Relaxed point defects in In3GaAs4 (P-43m)

Each is one defect in a periodic cell, named by the atoms that it adds and removes. Nearby atoms may have rearranged, and its site needn't be the most stable one. Unless it was free, the lattice is the bulk crystal's, which may come from another functional.

One interstitial C atom (As24CGa6In18, charge -2), loosely relaxed in r2SCAN+rVV10:
49
Lattice="-5.9729 -5.9729 5.9729 -5.9729 5.9729 5.9729 -5.9729 0 -11.9458" pbc="T T T"
As -7.436 1.511 -7.484
In -9.128 -2.906 -6.063
Ga -5.982 0.076 -6.095
In -8.957 3.023 -5.94
As -7.547 -1.255 -4.745
As -10.53 -4.575 -4.593
As -10.589 1.483 -4.584
In -11.937 -2.957 -3.083
In -6.361 -2.912 -3.123
In -3.038 0.024 -3.059
In -11.985 3.114 -3.064
In -9.025 0.076 -3.033
In -14.718 -0.059 -2.794
C -7.829 -4.007 -1.904
As -4.7 -1.385 -1.594
As -10.665 -1.28 -1.505
As -7.451 1.487 -1.483
As -10.464 4.649 -1.523
As -13.33 1.584 -1.359
In -9.029 -2.97 -0.378
Ga -6.03 0.024 -0.052
In -9.068 2.973 -0.019
Ga -11.984 0.094 0.052
As -10.471 -4.484 1.267
As -1.585 -1.469 1.297
As -7.548 -1.418 1.286
As -4.579 1.425 1.409
As -13.41 -1.34 1.483
As -10.623 1.51 1.52
As -7.46 4.398 1.494
In -6.074 -3.056 2.738
In -11.923 -3.002 2.896
In -8.991 0.016 2.957
In -3.008 -0.008 2.955
In -6.006 2.907 3.038
In -14.783 0.303 3.094
As -7.387 -4.572 4.449
As -4.702 -1.415 4.4
As -10.455 -1.547 4.502
As -4.54 4.517 4.541
As -7.5 1.43 4.578
As -12.385 1.776 5.457
In -8.941 -3.09 5.913
Ga -6.03 0.004 5.94
In -9.306 2.872 5.864
Ga -6.018 5.941 5.94
Ga -11.753 -0.31 6.208
As -7.437 -1.454 7.351
As -10.334 1.251 7.649

One interstitial C atom (As24CGa6In18, charge -1, atomic moments summing to 0.5 μB), loosely relaxed in r2SCAN+rVV10:
49
Lattice="-5.9729 -5.9729 5.9729 -5.9729 5.9729 5.9729 -5.9729 0 -11.9458" pbc="T T T"
As -7.435 1.512 -7.468
In -9.114 -2.935 -6.058
Ga -5.975 0.071 -6.087
In -8.969 3.033 -5.947
As -7.555 -1.259 -4.749
As -10.538 -4.575 -4.595
As -10.591 1.485 -4.592
In -11.963 -2.97 -3.095
In -6.346 -2.88 -3.145
In -3.041 0.004 -3.049
In -9.025 0.083 -3.042
In -11.963 3.092 -3.037
In -14.769 -0.029 -2.837
C -7.851 -4.01 -1.92
As -4.673 -1.443 -1.569
As -10.684 -1.275 -1.538
As -7.439 1.459 -1.478
As -10.458 4.641 -1.507
As -13.342 1.56 -1.374
In -9.078 -2.923 -0.373
Ga -6.03 -0.024 -0.05
In -9.05 2.967 -0.027
Ga -11.992 0.082 0.051
As -10.475 -4.489 1.281
As -7.539 -1.46 1.301
As -1.531 -1.432 1.353
As -4.587 1.411 1.391
As -13.417 -1.344 1.482
As -10.619 1.504 1.505
As -7.459 4.4 1.495
In -6.039 -3.019 2.827
In -11.942 -3.004 2.897
In -8.993 0.002 2.951
In -3.013 0.021 2.963
In -5.988 2.91 3.027
In -14.809 0.279 3.079
As -4.666 -1.401 4.43
As -7.402 -4.572 4.46
As -10.466 -1.544 4.495
As -4.546 4.528 4.527
As -7.482 1.423 4.556
As -12.467 1.765 5.413
In -8.947 -3.076 5.924
Ga -6.036 0.003 5.945
In -9.142 2.948 5.925
Ga -6.011 5.951 5.93
Ga -11.762 -0.33 6.197
As -7.452 -1.442 7.353
As -10.365 1.301 7.579

One interstitial C atom (As24CGa6In18, charge +1, atomic moments summing to 0.5 μB), loosely relaxed in r2SCAN+rVV10:
49
Lattice="-5.9729 -5.9729 5.9729 -5.9729 5.9729 5.9729 -5.9729 0 -11.9458" pbc="T T T"
In -8.837 0.087 -9.024
As -10.378 4.224 -7.524
As -10.446 -1.264 -7.448
As -7.237 1.39 -7.41
C -11.944 -4.903 -5.962
In -8.883 -2.774 -6.015
Ga -11.944 0.04 -5.966
Ga -11.948 5.122 -5.965
Ga -5.824 0.009 -5.897
In -8.838 2.815 -5.947
As -10.686 -4.195 -4.702
As -13.434 -1.27 -4.481
As -7.344 -1.339 -4.493
As -10.496 1.41 -4.502
As -4.413 1.438 -4.407
As -13.507 4.213 -4.402
In -5.965 -2.961 -2.978
In -12.014 -2.785 -2.907
In -8.937 0.025 -2.926
In -2.791 0.056 -2.772
In -11.913 2.849 -2.843
As -10.49 4.561 -1.46
As -10.498 -1.372 -1.355
As -4.486 -1.444 -1.421
As -7.375 1.472 -1.407
As -13.446 1.414 -1.315
Ga -5.939 -0.007 -0.054
In -8.957 -2.999 0.006
In -8.957 3.013 0.004
Ga -11.974 -0.001 0.069
As -4.468 1.409 1.33
As -13.42 -1.444 1.436
As -7.415 -1.377 1.372
As -10.536 1.475 1.424
As -7.421 4.557 1.47
In -15.116 0.059 2.784
In -5.894 -2.78 2.927
In -8.976 0.025 2.939
In -5.992 2.853 2.859
In -11.944 -2.966 2.993
As -13.494 1.441 4.423
As -10.567 -1.34 4.508
As -7.414 1.41 4.513
As -7.227 -4.193 4.718
Ga -12.087 0.009 5.912
In -9.031 -2.775 6.031
In -9.073 2.811 5.96
As -10.678 1.394 7.427
In -9.07 0.089 9.034

One interstitial C atom (As24CGa6In18, charge +3, atomic moments summing to 0.6 μB), loosely relaxed in r2SCAN+rVV10:
49
Lattice="-5.9729 -5.9729 5.9729 -5.9729 5.9729 5.9729 -5.9729 0 -11.9458" pbc="T T T"
In -8.838 0.086 -9.023
As -10.379 4.247 -7.514
As -10.477 -1.275 -7.424
As -7.248 1.38 -7.411
In -8.814 -2.735 -6.083
C -11.948 -4.84 -5.957
Ga -11.949 0.082 -5.965
Ga -11.947 5.122 -5.957
Ga -5.834 0.007 -5.894
In -8.841 2.828 -5.939
As -10.687 -4.235 -4.722
As -13.408 -1.277 -4.501
As -7.348 -1.343 -4.48
As -10.487 1.411 -4.505
As -4.443 1.447 -4.423
As -13.509 4.234 -4.402
In -5.949 -2.965 -2.988
In -12.056 -2.752 -2.863
In -8.943 0.027 -2.926
In -2.879 -0.015 -2.856
In -11.9 2.858 -2.863
As -10.507 4.561 -1.451
As -10.475 -1.383 -1.35
As -4.509 -1.448 -1.399
As -7.383 1.471 -1.409
As -13.424 1.394 -1.334
Ga -5.961 0 -0.053
In -8.954 -3.025 0.007
In -8.956 3.014 0
Ga -11.955 -0.001 0.069
As -13.398 -1.448 1.423
As -7.433 -1.386 1.369
As -4.486 1.391 1.352
As -10.528 1.475 1.417
As -7.4 4.557 1.459
In -5.845 -2.751 2.875
In -15.035 -0.005 2.861
In -8.973 0.031 2.932
In -6.002 2.864 2.882
In -11.954 -2.973 3.001
As -13.465 1.455 4.431
As -10.562 -1.342 4.49
As -7.425 1.414 4.514
As -7.222 -4.237 4.749
Ga -12.079 0.007 5.899
In -9.068 2.822 5.955
In -9.103 -2.734 6.098
As -10.667 1.378 7.423
In -9.073 0.087 9.037

One interstitial Co atom (As24CoGa6In18, charge +3, atomic moments summing to 3.3 μB), relaxed in r2SCAN+rVV10:
49
Lattice="-5.9729 -5.9729 5.9729 -5.9729 5.9729 5.9729 -5.9729 0 -11.9458" pbc="T T T"
As -7.444 -1.445 -10.47
In -8.97 0.015 -8.936
As -10.517 -1.418 -7.393
As -7.349 1.401 -7.415
In -8.928 -2.87 -5.949
Ga -11.912 0.015 -5.948
Ga -5.939 0.015 -5.936
In -8.927 2.864 -5.943
As -10.47 -4.594 -4.555
As -13.323 -1.466 -4.562
As -7.338 -1.422 -4.498
As -10.506 1.404 -4.47
As -4.519 1.462 -4.539
In -8.882 0.014 -2.954
In -3.005 0.002 -2.965
In -11.908 3.035 -2.995
In -11.93 -2.93 -2.917
As -10.408 -1.444 -1.423
As -4.529 -1.422 -1.403
As -7.367 1.454 -1.402
As -10.512 4.506 -1.357
As -16.444 -1.38 -1.34
As -13.355 1.368 -1.346
In -8.892 -2.993 0.039
Co -14.927 0.02 0.022
Ga -11.754 0.003 0.025
Ga -5.942 0.013 0.026
Ga -0.119 0.008 0.034
In -8.892 2.987 0.049
As -13.366 -1.369 1.388
As -7.354 -1.424 1.452
As -10.433 1.446 1.488
As -4.509 1.449 1.45
As -7.373 4.587 1.472
In -11.876 -2.998 3.047
In -5.958 -2.987 3.004
In -8.872 0 3.019
In -11.895 2.979 3.016
In -5.987 2.963 2.963
In -14.9 -0.027 3.137
As -7.411 -4.526 4.537
As -10.48 -1.389 4.55
As -13.317 1.439 4.577
As -7.357 1.459 4.596
In -8.961 -2.988 5.97
Ga -11.907 -0.005 6.002
In -8.96 2.983 5.979
As -10.502 1.443 7.426
In -8.922 -0.021 8.87

One interstitial Co atom (As24CoGa6In18, charge +1, atomic moments summing to 1.9 μB), loosely relaxed in r2SCAN+rVV10:
49
Lattice="-5.9729 -5.9729 5.9729 -5.9729 5.9729 5.9729 -5.9729 0 -11.9458" pbc="T T T"
As -7.381 1.413 -7.412
As -10.499 4.523 -7.399
In -8.934 -2.879 -5.959
Ga -11.943 0 -5.958
In -8.963 2.93 -5.982
Ga -5.962 0.03 -5.942
As -10.53 -4.572 -4.548
As -13.339 -1.47 -4.541
As -7.362 -1.413 -4.503
As -10.51 1.415 -4.514
As -4.529 1.453 -4.523
In -8.93 0.015 -2.967
In -2.99 -0.009 -2.984
In -11.884 3.054 -3.002
In -11.912 -2.963 -2.934
As -13.342 1.42 -1.469
As -10.451 -1.436 -1.411
As -4.519 -1.439 -1.416
As -7.384 1.431 -1.405
As -10.505 4.534 -1.363
In -8.918 -2.985 0.044
Ga -11.868 -0.001 0.018
Ga -5.946 -0.012 0.012
In -8.924 2.973 0.034
Co -14.481 0.442 0.46
As -13.343 -1.49 1.439
As -4.532 1.426 1.438
As -7.361 -1.436 1.459
As -10.484 1.424 1.459
As -7.391 4.546 1.451
In -5.949 -3.006 3.011
In -8.917 -0.013 3
In -2.979 -0.003 2.979
In -11.914 2.979 3.005
In -5.966 2.973 2.987
In -11.871 -2.993 3.08
In -14.899 -0.014 3.112
As -7.403 -4.554 4.535
As -4.54 -1.413 4.54
As -10.469 -1.406 4.584
As -13.332 1.444 4.583
As -7.385 1.428 4.555
In -8.94 -3.015 5.987
Ga -11.922 -0.004 6.011
In -8.951 2.963 5.976
Ga -5.998 5.943 5.951
As -10.493 1.425 7.426
As -7.411 4.531 7.403
In -8.946 -0.047 8.928

One interstitial Co atom (As24CoGa6In18, charge -1), loosely relaxed in r2SCAN+rVV10:
49
Lattice="-5.9729 -5.9729 5.9729 -5.9729 5.9729 5.9729 -5.9729 0 -11.9458" pbc="T T T"
In -8.955 -0.01 -8.955
As -10.5 -1.441 -7.382
As -7.381 1.444 -7.442
Ga -11.946 -0.011 -5.955
Ga -5.963 0.054 -5.971
In -8.989 2.941 -5.996
In -8.893 -2.918 -5.948
As -10.458 -4.643 -4.622
As -13.35 -1.481 -4.55
As -7.391 -1.34 -4.513
As -10.545 1.434 -4.517
As -4.564 1.49 -4.519
In -11.838 -3.034 -3.045
In -14.898 -0.038 -2.99
In -3.041 -0.007 -2.992
In -11.953 3.049 -2.97
In -8.98 0.034 -2.942
As -4.593 -1.477 -1.477
As -13.37 1.424 -1.483
As -10.533 -1.421 -1.409
As -7.391 1.456 -1.416
As -10.499 4.576 -1.415
In -8.963 -2.944 0.039
Ga -11.932 0.046 0.033
Ga -5.963 -0.014 -0.015
In -8.941 3.01 0.008
Co -14.213 0.606 0.563
As -13.419 -1.473 1.39
As -1.453 -1.426 1.404
As -10.448 1.425 1.441
As -4.544 1.414 1.424
As -7.409 4.565 1.446
As -7.376 -1.422 1.467
In -12.023 2.907 2.905
In -5.952 -3.004 3.006
In -11.966 -2.908 3.016
In -14.861 0.014 3.05
In -8.917 0.014 3.023
In -5.978 2.98 2.97
As -7.436 -4.552 4.51
As -4.543 4.524 4.519
As -10.506 -1.395 4.571
As -7.387 1.448 4.571
As -13.365 1.457 4.624
Ga -5.997 5.96 5.933
In -8.962 -3.003 5.97
Ga -11.926 0.031 6.025
In -8.987 2.997 5.958
As -10.478 1.427 7.433

One interstitial Co atom (As24CoGa6In18, atomic moments summing to 1.1 μB), loosely relaxed in r2SCAN+rVV10:
49
Lattice="-5.9729 -5.9729 5.9729 -5.9729 5.9729 5.9729 -5.9729 0 -11.9458" pbc="T T T"
As -7.387 1.431 -7.438
In -8.899 -2.838 -5.958
Ga -5.975 0.054 -5.957
In -8.987 2.944 -6.011
As -10.463 -4.611 -4.637
As -13.338 -1.486 -4.549
As -7.366 -1.353 -4.488
As -10.523 1.424 -4.532
As -4.542 1.475 -4.532
In -11.857 -3.033 -3.014
In -3.014 0 -2.994
In -11.907 3.036 -2.993
In -8.969 0.033 -2.947
As -13.411 1.457 -1.5
As -10.527 -1.416 -1.415
As -4.552 -1.438 -1.439
As -7.4 1.452 -1.406
As -10.517 4.571 -1.398
In -8.953 -2.943 0.028
Ga -11.947 0.018 0.043
Ga -5.965 -0.001 0.001
In -8.953 3.004 0.014
Co -14.281 0.599 0.508
As -13.404 -1.512 1.434
As -10.485 1.425 1.443
As -4.539 1.427 1.423
As -7.408 4.555 1.443
As -7.372 -1.427 1.46
In -11.913 -2.963 3.046
In -5.952 -3.009 3.006
In -8.928 0.004 3.003
In -2.986 -0.007 2.975
In -11.95 2.963 2.97
In -5.979 2.972 2.972
In -14.876 -0.004 3.062
As -7.425 -4.551 4.523
As -4.552 -1.408 4.544
As -4.548 4.526 4.518
As -10.502 -1.392 4.57
As -7.403 1.443 4.557
As -13.36 1.463 4.588
Ga -6.007 5.944 5.94
In -8.958 -2.996 5.967
Ga -11.947 0.023 6.005
Ga -5.989 0.002 5.984
In -8.978 2.984 5.971
As -10.5 1.42 7.419
As -7.42 4.528 7.395
In -8.942 -0.052 8.926

One interstitial Co atom (As24CoGa6In18, charge +2, atomic moments summing to 2.7 μB), relaxed in r2SCAN+rVV10:
49
Lattice="-5.9729 -5.9729 5.9729 -5.9729 5.9729 5.9729 -5.9729 0 -11.9458" pbc="T T T"
As -7.43 -1.451 -10.464
In -8.96 0.007 -8.933
As -10.505 -1.425 -7.385
As -7.359 1.407 -7.403
Ga -11.909 0.011 -5.95
In -8.923 -2.906 -5.948
Ga -5.942 0.012 -5.935
In -8.926 2.899 -5.948
As -13.333 -1.454 -4.555
As -10.498 -4.58 -4.542
As -7.35 -1.425 -4.503
As -10.493 1.411 -4.487
As -4.518 1.454 -4.533
In -8.893 0.009 -2.956
In -2.994 0.005 -2.962
In -11.898 3.017 -2.987
In -11.94 -2.946 -2.933
As -10.424 -1.452 -1.428
As -16.472 -1.385 -1.356
As -4.525 -1.423 -1.404
As -13.33 1.382 -1.364
As -7.368 1.452 -1.405
As -10.504 4.514 -1.364
In -8.899 -2.994 0.038
Co -14.921 0.005 0.031
Ga -11.762 0.006 0.026
Ga -5.94 0.013 0.026
Ga -0.114 0.009 0.032
In -8.895 2.99 0.049
As -13.336 -1.378 1.405
As -7.356 -1.426 1.453
As -4.51 1.449 1.458
As -10.435 1.452 1.489
As -7.375 4.584 1.468
In -11.876 -2.989 3.041
In -5.946 -2.985 3.006
In -8.881 0.001 3.016
In -11.903 2.984 3.015
In -5.985 2.975 2.977
In -14.912 -0.015 3.109
As -7.411 -4.518 4.538
As -10.478 -1.389 4.556
As -13.328 1.437 4.571
As -7.359 1.45 4.588
In -8.961 -2.985 5.973
Ga -11.908 0.004 6.003
In -8.953 2.983 5.979
As -10.49 1.443 7.428
In -8.922 -0.019 8.897

One interstitial Co atom (As24CoGa6In18, charge +4, atomic moments summing to 3.9 μB), relaxed in r2SCAN+rVV10:
49
Lattice="-5.9729 -5.9729 5.9729 -5.9729 5.9729 5.9729 -5.9729 0 -11.9458" pbc="T T T"
As -7.44 -1.443 -10.475
In -8.971 0.015 -8.943
As -10.516 -1.409 -7.397
As -7.348 1.396 -7.416
In -8.924 -2.854 -5.947
Ga -11.91 0.014 -5.949
Ga -5.942 0.014 -5.937
In -8.927 2.853 -5.942
As -10.463 -4.599 -4.562
As -13.309 -1.473 -4.562
As -7.339 -1.409 -4.491
As -10.509 1.399 -4.469
As -4.529 1.468 -4.544
In -3.009 0.007 -2.971
In -11.911 3.021 -2.999
In -11.926 -2.95 -2.917
In -8.887 0.014 -2.949
As -10.411 -1.447 -1.414
As -4.531 -1.411 -1.399
As -7.373 1.462 -1.401
As -10.524 4.5 -1.357
As -16.426 -1.384 -1.339
As -13.365 1.366 -1.346
Co -14.917 0.041 0.025
Ga -11.763 -0.018 0.038
Ga -5.942 0.029 0.026
Ga -0.111 -0.011 0.016
In -8.877 -3.002 0.053
In -8.892 2.986 0.059
As -13.379 -1.378 1.392
As -4.507 1.463 1.45
As -7.351 -1.413 1.45
As -10.444 1.447 1.487
As -7.374 4.592 1.469
In -11.878 -2.993 3.047
In -5.944 -2.99 3.013
In -8.87 0.008 3.023
In -11.908 2.979 3.011
In -5.981 2.974 2.971
In -14.903 -0.035 3.14
As -7.405 -4.527 4.537
As -10.48 -1.382 4.554
As -13.32 1.437 4.577
As -7.348 1.467 4.6
In -8.962 -2.988 5.959
Ga -11.908 -0.001 6.002
In -8.972 2.977 5.968
As -10.5 1.443 7.424
In -8.923 -0.035 8.862
